Relaxed point defects in CdGa2Te4 (I-4)

Each is one defect in a periodic cell, named by the atoms that it adds and removes. Nearby atoms may have rearranged, and its site needn't be the most stable one. Unless it was free, the lattice is the bulk crystal's, which may come from another functional.

One Te vacancy (Cd8Ga16Te31, charge +2), relaxed in r2SCAN+rVV10:
55
Lattice="-12.3326 0 0 0 -12.3326 0 -6.1663 -6.1663 11.7674" pbc="T T T"
Ga -9.257 -9.251 0.021
Cd -12.284 -6.162 0.012
Cd -6.176 -6.124 0.041
Ga -3.152 -3.076 0.032
Ga -3.096 -9.325 0.05
Te -4.487 -10.858 1.64
Te -10.608 -10.814 1.647
Te -7.875 -7.715 1.641
Te -1.727 -7.71 1.607
Te -10.555 -4.634 1.612
Te -1.704 -1.552 1.605
Te -7.872 -1.541 1.628
Te -4.447 -4.638 1.684
Ga -12.331 -3.129 2.847
Ga -6.182 -9.285 2.914
Ga -12.323 -9.249 2.855
Ga -6.167 -3.069 2.941
Te -10.844 -13.69 4.209
Te -13.98 -10.816 4.213
Te -10.923 -7.47 4.209
Te -4.686 -7.54 4.229
Te -13.874 -4.762 4.23
Te -4.648 -13.683 4.262
Te -7.73 -10.985 4.28
Te -7.691 -4.757 4.281
Ga -12.787 -12.632 5.522
Cd -8.929 -8.814 5.521
Ga -6.135 -12.297 5.92
Cd -3.164 -9.154 5.949
Ga -12.399 -6.121 5.917
Ga -6.135 -6.119 5.902
Cd -9.335 -3.104 5.868
Cd -3.101 -3.091 5.865
Te -7.479 -13.971 7.466
Te -13.698 -7.705 7.537
Te -10.985 -4.624 7.539
Te -4.764 -4.609 7.537
Te -13.672 -13.88 7.563
Te -4.798 -10.777 7.563
Te -7.495 -7.673 7.565
Ga -15.431 -12.322 8.847
Ga -15.391 -6.15 8.823
Ga -9.285 -6.173 8.829
Ga -8.796 -12.687 9.26
Te -13.891 -16.76 10.14
Te -7.75 -16.811 10.142
Te -16.941 -14.046 10.141
Te -13.839 -10.636 10.089
Te -7.706 -10.562 10.14
Te -10.805 -7.936 10.075
Te -16.912 -7.849 10.137
Te -10.776 -14.033 10.172
Ga -15.372 -9.243 11.738
Cd -18.486 -6.162 11.75
Cd -12.346 -6.199 11.706

One Te vacancy (Cd8Ga16Te31, charge -2), relaxed in r2SCAN+rVV10:
55
Lattice="-12.3326 0 0 0 -12.3326 0 -6.1663 -6.1663 11.7674" pbc="T T T"
Cd -0.013 -12.332 0.012
Ga -3.024 -3.085 0.002
Te -4.546 -10.684 1.544
Te -10.642 -10.767 1.638
Te -7.894 -7.69 1.615
Te -1.663 -7.662 1.599
Te -4.452 -4.621 1.615
Te -7.842 -1.513 1.613
Te -10.525 -4.661 1.651
Te -1.671 -1.574 1.672
Ga -12.269 -3.132 2.938
Ga -6.141 -3.071 2.926
Ga -6.296 -9.279 3.005
Ga -12.385 -9.241 2.986
Te -14.02 -10.968 4.097
Te -4.59 -13.706 4.218
Te -4.718 -7.547 4.236
Te -10.899 -13.71 4.274
Te -13.783 -4.857 4.265
Te -7.684 -4.72 4.281
Te -7.792 -10.94 4.418
Te -10.735 -7.991 4.643
Cd -3.081 -9.237 5.807
Cd -15.31 -15.388 5.875
Cd -9.229 -15.296 5.896
Ga -6.152 -12.378 5.865
Ga -12.252 -11.917 5.867
Ga -12.239 -6.234 5.901
Ga -6.223 -6.19 5.919
Cd -10.147 -10.416 6.456
Te -13.609 -13.715 7.421
Te -7.681 -7.766 7.372
Te -4.768 -10.795 7.474
Te -13.738 -7.702 7.507
Te -10.925 -4.619 7.509
Te -4.767 -4.623 7.472
Te -7.485 -13.832 7.561
Ga -9.17 -11.858 8.508
Ga -15.371 -12.322 8.757
Ga -15.428 -6.155 8.809
Ga -9.201 -6.19 8.76
Te -10.613 -13.788 9.974
Te -13.895 -16.767 10.101
Te -16.902 -14.016 10.097
Te -13.845 -10.627 10.11
Te -16.941 -7.859 10.135
Te -10.734 -7.914 10.088
Te -7.757 -16.805 10.16
Te -7.54 -10.497 10.212
Ga -9.292 -15.282 11.69
Cd -12.293 -12.385 11.714
Cd -18.431 -12.313 11.749
Cd -12.315 -6.183 11.677
Ga -15.427 -15.412 11.765
Ga -15.376 -9.241 11.762

One Te vacancy (Cd8Ga16Te31, charge -1, atomic moments summing to 0.6 μB), relaxed in r2SCAN+rVV10:
55
Lattice="-12.3326 0 0 0 -12.3326 0 -6.1663 -6.1663 11.7674" pbc="T T T"
Te -10.623 -10.774 1.622
Te -4.527 -10.683 1.574
Te -7.91 -7.68 1.617
Te -1.645 -7.665 1.619
Te -10.56 -4.632 1.627
Te -4.438 -4.624 1.625
Te -1.686 -1.553 1.65
Te -7.838 -1.51 1.609
Ga -12.288 -3.098 2.924
Ga -6.137 -3.069 2.921
Ga -6.292 -9.258 2.996
Ga -12.334 -9.243 2.973
Te -10.825 -13.688 4.243
Te -4.589 -13.707 4.23
Te -13.931 -10.962 4.178
Te -4.712 -7.538 4.231
Te -13.753 -4.844 4.263
Te -7.684 -4.731 4.259
Te -7.78 -10.933 4.407
Te -10.706 -8.006 4.668
Cd -3.091 -9.218 5.818
Cd -15.309 -15.404 5.871
Cd -9.229 -15.344 5.886
Ga -6.147 -12.363 5.861
Ga -12.226 -12.075 5.881
Ga -12.231 -6.237 5.914
Ga -6.234 -6.197 5.908
Cd -10.083 -10.363 6.446
Te -7.699 -7.777 7.368
Te -13.596 -13.751 7.472
Te -7.522 -13.821 7.545
Te -4.761 -10.795 7.474
Te -13.745 -7.688 7.514
Te -10.926 -4.62 7.516
Te -4.784 -4.619 7.463
Ga -9.228 -11.978 8.537
Ga -15.37 -12.306 8.774
Ga -9.203 -6.189 8.771
Ga -15.444 -6.145 8.808
Te -10.664 -13.827 10.004
Te -13.903 -16.763 10.097
Te -7.747 -16.791 10.146
Te -16.914 -14.002 10.092
Te -13.834 -10.613 10.102
Te -7.636 -10.51 10.149
Te -16.948 -7.863 10.128
Te -10.762 -7.898 10.081
Ga -9.266 -15.293 11.711
Cd -12.31 -12.358 11.741
Cd -18.466 -12.292 11.719
Ga -15.371 -9.228 11.749
Cd -12.313 -6.157 11.689
Cd -6.174 -18.488 11.763
Ga -15.429 -15.399 11.754
Ga -9.231 -9.236 11.763

One Cd vacancy (Cd7Ga16Te32, charge -1, atomic moments summing to 0.6 μB), relaxed in r2SCAN+rVV10:
55
Lattice="-12.3326 0 0 0 -12.3326 0 -6.1663 -6.1663 11.7674" pbc="T T T"
Ga -3.074 -3.052 0.018
Ga -9.277 -9.289 0.051
Te -10.807 -10.864 1.404
Te -1.499 -1.483 1.368
Te -4.46 -10.771 1.619
Te -7.877 -7.711 1.628
Te -1.717 -7.698 1.618
Te -10.598 -4.652 1.642
Te -4.429 -4.618 1.644
Te -7.851 -1.557 1.631
Ga -12.299 -9.283 2.831
Ga -12.364 -3.073 2.843
Ga -6.181 -9.263 2.922
Ga -6.137 -3.067 2.934
Te -10.833 -13.711 4.209
Te -4.591 -13.686 4.239
Te -7.715 -10.957 4.25
Te -13.856 -10.943 4.214
Te -10.845 -7.57 4.25
Te -4.67 -7.552 4.255
Te -13.851 -4.765 4.254
Te -7.664 -4.768 4.262
Ga -12.341 -12.328 5.85
Cd -9.272 -3.063 5.845
Ga -6.158 -12.316 5.888
Cd -15.393 -9.237 5.852
Cd -9.247 -9.219 5.88
Ga -12.345 -6.165 5.906
Ga -6.174 -6.17 5.918
Cd -15.42 -3.091 5.897
Te -13.701 -13.854 7.512
Te -7.521 -13.906 7.513
Te -10.943 -10.819 7.49
Te -4.774 -10.762 7.523
Te -13.748 -7.687 7.546
Te -7.538 -7.711 7.543
Te -10.915 -4.646 7.515
Te -4.793 -4.635 7.54
Ga -9.24 -12.356 8.805
Ga -15.405 -12.315 8.829
Ga -15.47 -6.186 8.933
Ga -9.217 -6.148 8.907
Te -13.888 -16.767 10.135
Te -10.754 -14.053 10.13
Te -16.911 -14.023 10.139
Te -13.893 -10.595 10.139
Te -7.743 -10.638 10.121
Te -10.803 -7.896 10.125
Te -7.643 -17.083 10.429
Te -17.044 -7.7 10.377
Ga -9.182 -15.444 11.723
Cd -6.16 -12.328 11.749
Cd -12.327 -6.158 11.746
Cd -12.319 -12.327 11.755
Ga -15.463 -9.228 11.76

One Ga vacancy (Cd8Ga15Te32, charge -3), relaxed in r2SCAN+rVV10:
55
Lattice="-12.3326 0 0 0 -12.3326 0 -6.1663 -6.1663 11.7674" pbc="T T T"
Cd -12.347 -12.316 0.045
Ga -9.283 -9.278 0.013
Cd -12.332 -6.16 0.002
Ga -9.238 -3.094 0.001
Ga -3.067 -3.063 0.017
Te -4.41 -10.797 1.638
Te -7.832 -7.746 1.603
Te -1.715 -7.699 1.612
Te -10.59 -4.651 1.617
Te -4.491 -4.618 1.616
Te -7.888 -1.528 1.639
Te -10.64 -10.78 1.68
Te -1.679 -1.58 1.669
Ga -6.146 -9.284 2.942
Ga -6.176 -3.064 2.94
Ga -12.428 -9.274 3.026
Ga -12.232 -3.089 3.011
Te -10.803 -7.511 4.237
Te -13.875 -4.812 4.244
Te -4.642 -13.728 4.26
Te -7.699 -10.925 4.267
Te -4.649 -7.557 4.264
Te -7.696 -4.76 4.275
Te -11.062 -13.678 4.428
Te -13.609 -10.992 4.478
Cd -9.301 -15.283 5.781
Cd -3.06 -9.371 5.777
Cd -15.302 -15.371 5.95
Ga -6.173 -12.336 5.893
Ga -12.341 -6.173 5.885
Ga -6.17 -6.165 5.889
Cd -9.335 -9.25 5.952
Te -13.717 -13.635 7.342
Te -10.94 -10.994 7.307
Te -7.514 -13.893 7.523
Te -4.831 -10.782 7.524
Te -13.722 -7.736 7.501
Te -7.535 -7.703 7.526
Te -10.938 -4.629 7.496
Te -4.759 -4.633 7.491
Ga -9.233 -12.211 8.724
Ga -15.451 -12.443 8.751
Ga -15.375 -6.163 8.796
Ga -9.28 -6.183 8.804
Te -13.88 -16.757 10.12
Te -7.761 -16.817 10.146
Te -10.745 -13.983 10.077
Te -13.952 -10.654 10.096
Te -10.795 -7.897 10.127
Te -16.996 -14.073 10.169
Te -7.692 -10.597 10.168
Te -16.921 -7.82 10.16
Cd -12.342 -12.322 11.69
Cd -12.328 -18.484 11.755
Ga -9.279 -15.369 11.752

One Ga vacancy (Cd8Ga15Te32, charge -2, atomic moments summing to 0.6 μB), relaxed in r2SCAN+rVV10:
55
Lattice="-12.3326 0 0 0 -12.3326 0 -6.1663 -6.1663 11.7674" pbc="T T T"
Cd -12.335 -12.306 0.023
Ga -9.277 -9.259 0.002
Cd -0.017 -6.143 0.011
Ga -9.255 -3.094 0.009
Ga -3.075 -3.074 0.023
Te -4.418 -10.805 1.64
Te -7.838 -7.732 1.602
Te -1.728 -7.705 1.617
Te -10.638 -4.604 1.643
Te -4.479 -4.626 1.631
Te -7.889 -1.541 1.642
Te -10.635 -10.767 1.657
Te -1.687 -1.542 1.662
Ga -6.148 -9.272 2.929
Ga -6.174 -3.077 2.947
Ga -12.402 -9.254 3.004
Ga -12.274 -3.026 3.047
Te -7.691 -10.939 4.247
Te -10.799 -7.492 4.229
Te -4.643 -13.732 4.265
Te -4.642 -7.562 4.26
Te -13.867 -4.768 4.265
Te -7.689 -4.793 4.265
Te -10.865 -13.659 4.373
Te -13.484 -10.964 4.578
Cd -9.271 -15.367 5.823
Cd -3.063 -9.376 5.762
Ga -6.17 -12.336 5.889
Cd -9.301 -9.244 5.895
Ga -12.34 -6.166 5.884
Ga -6.169 -6.183 5.896
Cd -15.341 -15.371 5.978
Te -10.999 -10.943 7.29
Te -13.709 -13.661 7.359
Te -7.511 -13.902 7.52
Te -4.824 -10.78 7.511
Te -13.733 -7.726 7.484
Te -7.546 -7.726 7.528
Te -10.953 -4.631 7.51
Te -4.777 -4.646 7.51
Ga -15.438 -12.419 8.742
Ga -9.267 -12.282 8.699
Ga -15.388 -6.171 8.809
Ga -9.288 -6.197 8.806
Te -13.887 -16.767 10.12
Te -7.771 -16.822 10.134
Te -10.78 -14.008 10.078
Te -13.95 -10.645 10.104
Te -7.745 -10.623 10.137
Te -10.809 -7.919 10.126
Te -16.983 -14.036 10.17
Te -16.935 -7.839 10.155
Ga -9.284 -15.381 11.749
Cd -12.339 -12.315 11.699
Cd -12.344 -6.16 11.756

One interstitial Te atom (Cd8Ga16Te33, charge -2), relaxed in r2SCAN+rVV10:
57
Lattice="-12.3326 0 0 0 -12.3326 0 -6.1663 -6.1663 11.7674" pbc="T T T"
Cd -6.295 -6.206 0.019
Cd -12.341 -6.128 0.027
Te -8.463 -7.508 1.297
Te -4.242 -11.146 1.423
Te -10.651 -10.812 1.535
Te -4.503 -4.524 1.543
Te -7.875 -1.532 1.542
Te -1.733 -7.746 1.606
Te -10.594 -4.581 1.619
Te -1.688 -1.524 1.658
Te -5.937 -7.675 2.82
Ga -12.291 -9.234 2.875
Ga -12.212 -2.969 2.924
Ga -6.176 -3.026 2.918
Ga -5.251 -10.058 3.757
Te -10.693 -13.583 4.215
Te -7.77 -11.119 4.209
Te -13.746 -10.939 4.244
Te -10.821 -7.519 4.244
Te -13.767 -4.641 4.218
Te -4.708 -13.68 4.337
Te -7.66 -4.717 4.29
Te -3.974 -6.854 4.733
Cd -3.398 -9.477 5.656
Cd -9.28 -15.377 5.847
Cd -9.148 -9.252 5.757
Cd -3.086 -15.402 5.882
Ga -12.252 -12.302 5.888
Ga -12.402 -6.205 5.887
Ga -6.341 -12.374 5.982
Ga -6.036 -5.941 5.986
Te -7.472 -7.655 7.415
Te -13.698 -13.824 7.491
Te -10.899 -10.74 7.491
Te -13.753 -7.799 7.466
Te -10.972 -4.636 7.455
Te -7.649 -13.936 7.615
Te -4.903 -10.826 7.604
Te -4.755 -4.441 7.717
Ga -15.386 -6.191 8.75
Ga -9.231 -6.162 8.721
Ga -15.444 -12.311 8.809
Ga -9.306 -12.321 8.873
Te -17.105 -13.964 10.004
Te -13.883 -10.58 10.036
Te -10.766 -7.874 10.001
Te -13.907 -16.783 10.057
Te -7.726 -16.795 10.058
Te -16.946 -7.836 10.119
Te -10.825 -14.029 10.182
Te -7.77 -10.609 10.171
Ga -15.591 -15.454 11.552
Cd -12.348 -6.175 11.63
Ga -15.406 -9.262 11.702
Cd -6.236 -6.172 11.725
Ga -9.288 -15.494 11.756
Ga -9.271 -9.137 11.758

One interstitial Te atom (Cd8Ga16Te33, charge -1, atomic moments summing to 0.6 μB), loosely relaxed in r2SCAN+rVV10:
57
Lattice="-12.3326 0 0 0 -12.3326 0 -6.1663 -6.1663 11.7674" pbc="T T T"
Ga -3.122 -9.289 0.029
Cd -12.343 -6.124 0.043
Te -8.433 -7.447 1.24
Te -4.216 -11.148 1.487
Te -10.633 -10.786 1.54
Te -4.517 -4.565 1.519
Te -1.739 -7.719 1.642
Te -10.589 -4.584 1.633
Te -7.892 -1.545 1.565
Te -1.679 -1.54 1.65
Te -5.949 -7.63 2.786
Ga -12.296 -9.229 2.878
Ga -6.182 -3.06 2.898
Ga -12.21 -2.974 2.924
Ga -5.387 -9.993 3.608
Te -10.717 -13.583 4.239
Te -7.735 -11.118 4.229
Te -13.776 -10.955 4.223
Te -10.801 -7.529 4.233
Te -13.758 -4.652 4.215
Te -4.687 -13.734 4.308
Te -7.658 -4.735 4.299
Te -3.998 -6.906 4.767
Cd -3.277 -9.428 5.713
Cd -9.153 -9.241 5.785
Cd -9.295 -3.065 5.849
Ga -12.281 -12.296 5.905
Ga -12.379 -6.205 5.874
Cd -15.396 -3.091 5.899
Ga -6.311 -12.463 5.952
Ga -6.057 -5.951 6.026
Te -13.7 -13.827 7.511
Te -10.891 -10.751 7.498
Te -4.904 -10.835 7.496
Te -13.716 -7.785 7.482
Te -7.481 -7.661 7.452
Te -10.979 -4.643 7.467
Te -7.643 -13.961 7.607
Te -4.749 -4.446 7.729
Ga -9.238 -6.156 8.748
Ga -15.459 -12.299 8.777
Ga -15.386 -6.198 8.769
Ga -9.296 -12.342 8.875
Te -17.108 -13.938 10.002
Te -13.93 -10.526 9.977
Te -13.894 -16.791 10.071
Te -7.75 -16.788 10.104
Te -10.754 -7.857 10.062
Te -16.968 -7.844 10.11
Te -10.83 -14.046 10.18
Te -7.747 -10.623 10.151
Ga -15.579 -15.435 11.539
Cd -12.482 -12.295 11.65
Ga -15.43 -9.25 11.704
Cd -12.363 -6.175 11.683
Cd -6.215 -6.165 11.736
Ga -9.241 -9.174 11.757

One interstitial Cd atom (Cd9Ga16Te32, charge +2), relaxed in r2SCAN+rVV10:
57
Lattice="-12.3326 0 0 0 -12.3326 0 -6.1663 -6.1663 11.7674" pbc="T T T"
Te -1.447 -7.852 1.378
Te -4.669 -4.444 1.387
Te -10.562 -10.829 1.619
Te -4.413 -10.782 1.624
Te -7.88 -7.695 1.623
Te -10.564 -4.608 1.63
Te -7.883 -1.466 1.593
Te -1.698 -1.516 1.624
Ga -6.214 -9.309 2.838
Ga -12.238 -2.993 2.838
Cd -3.05 -6.143 2.888
Ga -12.221 -9.322 2.991
Ga -6.237 -2.966 2.984
Te -10.761 -13.662 4.229
Te -4.633 -13.645 4.22
Te -13.841 -10.962 4.223
Te -7.706 -10.952 4.234
Te -10.78 -7.508 4.216
Te -7.686 -4.764 4.218
Te -4.754 -7.724 4.442
Te -13.701 -4.555 4.451
Cd -9.233 -15.381 5.862
Ga -12.301 -12.318 5.873
Ga -6.167 -12.297 5.879
Cd -9.216 -9.214 5.852
Ga -12.254 -6.229 5.942
Ga -6.207 -6.058 5.935
Cd -3.167 -15.258 5.965
Cd -15.288 -9.337 5.97
Te -7.507 -13.863 7.503
Te -13.655 -13.839 7.526
Te -10.934 -10.758 7.479
Te -4.779 -10.793 7.518
Te -7.512 -7.688 7.505
Te -10.921 -4.615 7.495
Te -4.772 -4.591 7.534
Te -13.673 -7.7 7.554
Ga -15.391 -12.318 8.796
Ga -9.229 -12.308 8.753
Ga -9.22 -6.152 8.783
Ga -15.396 -6.142 8.828
Te -13.872 -16.756 10.116
Te -7.704 -16.783 10.09
Te -16.908 -14.032 10.093
Te -10.76 -14.014 10.066
Te -13.901 -10.58 10.092
Te -7.709 -10.586 10.065
Te -16.934 -7.845 10.118
Te -10.756 -7.831 10.093
Cd -12.447 -12.42 11.609
Cd -18.352 -12.183 11.61
Cd -12.306 -18.465 11.717
Cd -6.152 -18.468 11.734
Ga -9.303 -15.46 11.668
Ga -9.164 -9.154 11.675
Ga -15.414 -15.412 11.757
Ga -15.395 -9.206 11.75

One interstitial Cd atom (Cd9Ga16Te32, charge +1, atomic moments summing to 0.6 μB), relaxed in r2SCAN+rVV10:
57
Lattice="-12.3326 0 0 0 -12.3326 0 -6.1663 -6.1663 11.7674" pbc="T T T"
Te -1.429 -7.886 1.441
Te -4.673 -4.403 1.406
Te -10.537 -10.83 1.62
Te -4.43 -10.768 1.59
Te -7.864 -7.714 1.566
Te -10.588 -4.591 1.591
Te -7.892 -1.477 1.643
Te -1.689 -1.538 1.571
Ga -6.211 -9.298 2.834
Ga -12.25 -2.994 2.836
Cd -3.059 -6.133 2.856
Ga -12.176 -9.355 3.144
Ga -6.248 -2.979 3.146
Te -10.793 -13.66 4.239
Te -4.525 -13.53 4.214
Te -13.959 -11.055 4.206
Te -10.666 -7.398 4.212
Te -7.846 -4.871 4.213
Te -7.692 -10.933 4.252
Te -4.774 -7.703 4.436
Te -13.704 -4.555 4.455
Ga -12.369 -12.325 5.865
Ga -6.111 -12.273 5.873
Cd -15.315 -9.36 5.941
Cd -9.206 -9.174 5.858
Ga -12.204 -6.207 5.931
Ga -6.284 -6.058 5.924
Cd -9.271 -3.076 5.857
Cd -3.161 -15.217 5.96
Te -7.5 -13.873 7.441
Te -10.936 -10.762 7.435
Te -13.662 -7.71 7.496
Te -10.951 -4.588 7.549
Te -4.77 -4.599 7.485
Te -13.656 -13.844 7.57
Te -4.79 -10.763 7.558
Te -7.513 -7.689 7.555
Ga -9.219 -12.315 8.703
Ga -15.395 -12.304 8.815
Ga -15.386 -6.153 8.779
Ga -9.235 -6.138 8.806
Te -7.682 -10.621 10.024
Te -13.848 -16.79 10.08
Te -7.701 -16.773 10.096
Te -16.9 -14.041 10.09
Te -10.739 -13.997 10.061
Te -13.898 -10.569 10.103
Te -16.924 -7.835 10.099
Te -10.755 -7.841 10.095
Cd -12.394 -12.382 11.619
Cd -18.39 -12.241 11.63
Ga -9.155 -9.212 11.643
Cd -18.453 -18.449 11.735
Ga -15.401 -15.459 11.726
Ga -9.276 -15.425 11.681
Cd -12.334 -6.182 11.743
Ga -15.383 -9.169 11.758

One interstitial Ga atom (Cd8Ga17Te32, charge +3), relaxed in r2SCAN+rVV10:
57
Lattice="-12.3326 0 0 0 -12.3326 0 -6.1663 -6.1663 11.7674" pbc="T T T"
Ga -9.257 -9.227 0.005
Ga -9.23 -3.031 0.002
Te -1.553 -7.724 1.44
Te -4.591 -4.521 1.452
Te -10.631 -10.769 1.63
Te -4.397 -10.768 1.629
Te -7.886 -7.663 1.632
Te -10.556 -4.611 1.648
Te -7.84 -1.482 1.598
Te -1.71 -1.503 1.635
Ga -6.194 -9.276 2.796
Ga -12.26 -3.004 2.815
Ga -3.073 -6.125 2.909
Ga -12.266 -9.268 3.034
Ga -6.232 -2.969 3.033
Te -10.801 -13.694 4.235
Te -4.62 -13.63 4.212
Te -13.861 -10.95 4.225
Te -7.671 -10.889 4.232
Te -10.784 -7.479 4.22
Te -7.697 -4.758 4.238
Te -4.673 -7.627 4.391
Te -13.796 -4.635 4.403
Cd -9.253 -15.376 5.889
Ga -12.31 -12.306 5.874
Ga -6.162 -12.279 5.872
Cd -9.219 -9.191 5.856
Cd -3.193 -15.253 5.974
Cd -15.274 -9.32 5.981
Ga -12.28 -6.266 5.959
Ga -6.195 -6.001 5.958
Te -13.669 -13.837 7.516
Te -7.505 -13.847 7.491
Te -4.784 -10.763 7.51
Te -10.941 -10.738 7.471
Te -7.498 -7.664 7.498
Te -10.961 -4.617 7.497
Te -13.676 -7.71 7.597
Te -4.767 -4.568 7.578
Ga -9.227 -12.287 8.731
Ga -15.401 -12.303 8.797
Ga -9.23 -6.141 8.796
Ga -15.394 -6.137 8.863
Te -10.772 -13.997 10.029
Te -7.705 -10.564 10.041
Te -13.876 -16.737 10.138
Te -7.723 -16.745 10.11
Te -16.923 -14.011 10.116
Te -13.901 -10.575 10.11
Te -16.94 -7.84 10.14
Te -10.757 -7.842 10.116
Cd -12.45 -12.435 11.596
Cd -18.35 -12.13 11.603
Cd -6.167 -18.454 11.729
Cd -12.295 -18.446 11.72
Ga -9.347 -15.42 11.665
Ga -9.13 -9.155 11.682

One interstitial Ga atom (Cd8Ga17Te32, charge +1), loosely relaxed in r2SCAN+rVV10:
57
Lattice="-12.3326 0 0 0 -12.3326 0 -6.1663 -6.1663 11.7674" pbc="T T T"
Cd -6.179 -12.293 0.023
Ga -9.284 -9.269 0.024
Ga -9.285 -3.053 -0.001
Te -1.528 -7.811 1.51
Te -10.619 -10.832 1.647
Te -7.92 -7.718 1.647
Te -4.589 -4.452 1.572
Te -7.927 -1.502 1.621
Te -1.708 -1.519 1.642
Te -4.452 -10.761 1.673
Ga -4.342 -7.333 1.747
Te -10.609 -4.595 1.657
Ga -12.359 -3.088 2.941
Ga -12.269 -9.314 3.015
Ga -6.28 -9.318 3.001
Ga -6.264 -2.99 3.005
Te -4.663 -13.665 4.25
Te -10.811 -7.519 4.247
Te -13.911 -4.818 4.192
Te -10.845 -13.721 4.271
Te -13.867 -10.975 4.268
Te -7.777 -11.02 4.303
Te -7.732 -4.778 4.256
Te -4.754 -7.678 4.517
Cd -3.082 -3.075 5.817
Cd -9.271 -15.392 5.899
Ga -12.348 -12.349 5.923
Ga -6.182 -12.343 5.925
Cd -9.292 -9.233 5.889
Ga -12.367 -6.141 5.862
Cd -15.31 -9.336 6.008
Ga -6.252 -6.059 5.985
Te -13.737 -13.894 7.522
Te -7.536 -13.892 7.549
Te -10.981 -10.792 7.536
Te -4.813 -10.81 7.547
Te -13.68 -7.667 7.539
Te -7.586 -7.698 7.532
Te -10.996 -4.618 7.502
Te -4.765 -4.574 7.533
Ga -15.457 -12.372 8.823
Ga -9.261 -12.337 8.796
Ga -9.328 -6.192 8.794
Ga -15.408 -6.141 8.829
Te -7.732 -16.854 10.071
Te -10.782 -14.053 10.08
Te -13.966 -10.6 10.091
Te -7.767 -10.601 10.125
Te -16.959 -7.847 10.111
Te -13.896 -16.765 10.153
Te -16.976 -14.05 10.167
Te -10.835 -7.856 10.156
Cd -12.432 -12.306 11.644
Ga -9.231 -15.487 11.688
Cd -18.435 -12.206 11.702
Ga -9.229 -9.162 11.745
Cd -6.169 -6.163 11.753

One interstitial Ga atom (Cd8Ga17Te32, charge +2, atomic moments summing to 0.6 μB), relaxed in r2SCAN+rVV10:
57
Lattice="-12.3326 0 0 0 -12.3326 0 -6.1663 -6.1663 11.7674" pbc="T T T"
Te -1.533 -7.775 1.405
Te -4.583 -4.51 1.463
Te -10.609 -10.77 1.607
Te -4.427 -10.783 1.64
Te -7.902 -7.686 1.63
Te -10.556 -4.582 1.639
Te -7.846 -1.498 1.586
Te -1.697 -1.482 1.642
Ga -6.29 -9.364 2.844
Ga -12.172 -2.901 2.846
Ga -12.263 -9.267 2.992
Ga -3.022 -6.145 3.032
Ga -6.213 -2.99 2.998
Te -10.696 -13.578 4.247
Te -4.643 -13.631 4.226
Te -7.785 -11.001 4.244
Te -13.844 -10.937 4.234
Te -10.795 -7.482 4.22
Te -7.699 -4.751 4.233
Te -4.809 -7.722 4.373
Te -13.664 -4.486 4.407
Cd -9.242 -15.361 5.88
Ga -12.288 -12.285 5.883
Ga -6.193 -12.29 5.888
Cd -15.325 -9.292 5.941
Cd -9.236 -9.205 5.854
Ga -12.274 -6.195 5.936
Ga -6.206 -6.052 5.93
Cd -3.172 -15.257 5.956
Te -7.511 -13.857 7.529
Te -13.654 -13.837 7.505
Te -4.785 -10.769 7.504
Te -10.947 -10.727 7.511
Te -13.691 -7.678 7.539
Te -7.502 -7.69 7.489
Te -10.929 -4.605 7.505
Te -4.773 -4.586 7.533
Ga -15.384 -12.3 8.776
Ga -9.234 -12.289 8.763
Ga -9.225 -6.163 8.782
Ga -15.399 -6.13 8.842
Te -7.74 -16.769 10.103
Te -13.876 -16.74 10.121
Te -16.916 -13.994 10.092
Te -10.778 -13.997 10.061
Te -13.887 -10.579 10.099
Te -7.705 -10.566 10.068
Te -16.938 -7.832 10.128
Te -10.755 -7.843 10.12
Cd -12.433 -12.411 11.648
Cd -18.36 -12.156 11.633
Cd -12.302 -18.454 11.719
Cd -6.17 -18.45 11.73
Ga -15.425 -15.382 11.747
Ga -9.347 -15.444 11.68
Ga -15.39 -9.208 11.742
Ga -9.144 -9.155 11.708

Te in place of one Cd atom (Cd7Ga16Te33, charge +1, atomic moments summing to 0.6 μB), relaxed in r2SCAN+rVV10:
56
Lattice="-12.3326 0 0 0 -12.3326 0 -6.1663 -6.1663 11.7674" pbc="T T T"
Te -11.936 -0.356 0.369
Te -4.464 -10.794 1.625
Te -7.852 -7.679 1.633
Te -1.737 -7.685 1.596
Te -10.679 -4.606 1.626
Te -4.47 -4.628 1.641
Te -7.896 -1.542 1.608
Te -1.907 -1.632 1.711
Te -10.455 -10.561 1.771
Ga -6.164 -9.25 2.931
Ga -6.185 -3.075 2.925
Ga -12.399 -9.173 2.961
Ga -12.411 -3.129 2.982
Te -10.87 -13.705 4.208
Te -4.635 -13.701 4.231
Te -13.88 -10.942 4.222
Te -4.661 -7.52 4.235
Te -7.714 -4.768 4.236
Te -7.66 -10.955 4.279
Te -10.819 -7.534 4.269
Te -13.893 -4.848 4.295
Cd -9.267 -15.376 5.83
Cd -3.087 -9.218 5.841
Ga -12.356 -12.32 5.871
Ga -6.139 -12.331 5.918
Cd -9.247 -9.249 5.873
Ga -12.313 -6.153 5.929
Ga -6.195 -6.157 5.872
Cd -3.101 -3.082 5.864
Te -13.707 -13.883 7.494
Te -7.546 -13.894 7.519
Te -10.966 -10.798 7.492
Te -4.75 -10.779 7.524
Te -13.695 -7.722 7.521
Te -7.545 -7.698 7.511
Te -10.93 -4.59 7.52
Te -4.822 -4.613 7.5
Ga -15.403 -6.128 8.726
Ga -15.38 -12.332 8.811
Ga -9.264 -12.344 8.784
Ga -9.231 -6.139 8.82
Te -16.87 -8.003 9.984
Te -13.915 -16.796 10.117
Te -10.769 -14.055 10.103
Te -16.957 -14.004 10.102
Te -13.83 -10.659 10.13
Te -7.76 -10.618 10.104
Te -10.807 -7.835 10.092
Te -7.685 -16.817 10.181
Ga -15.374 -15.307 11.705
Cd -6.19 -12.314 11.73
Ga -9.347 -9.286 11.701
Cd -12.345 -18.489 11.754
Ga -9.259 -15.43 11.756
Cd -12.282 -12.369 11.766
Ga -15.368 -9.323 11.764
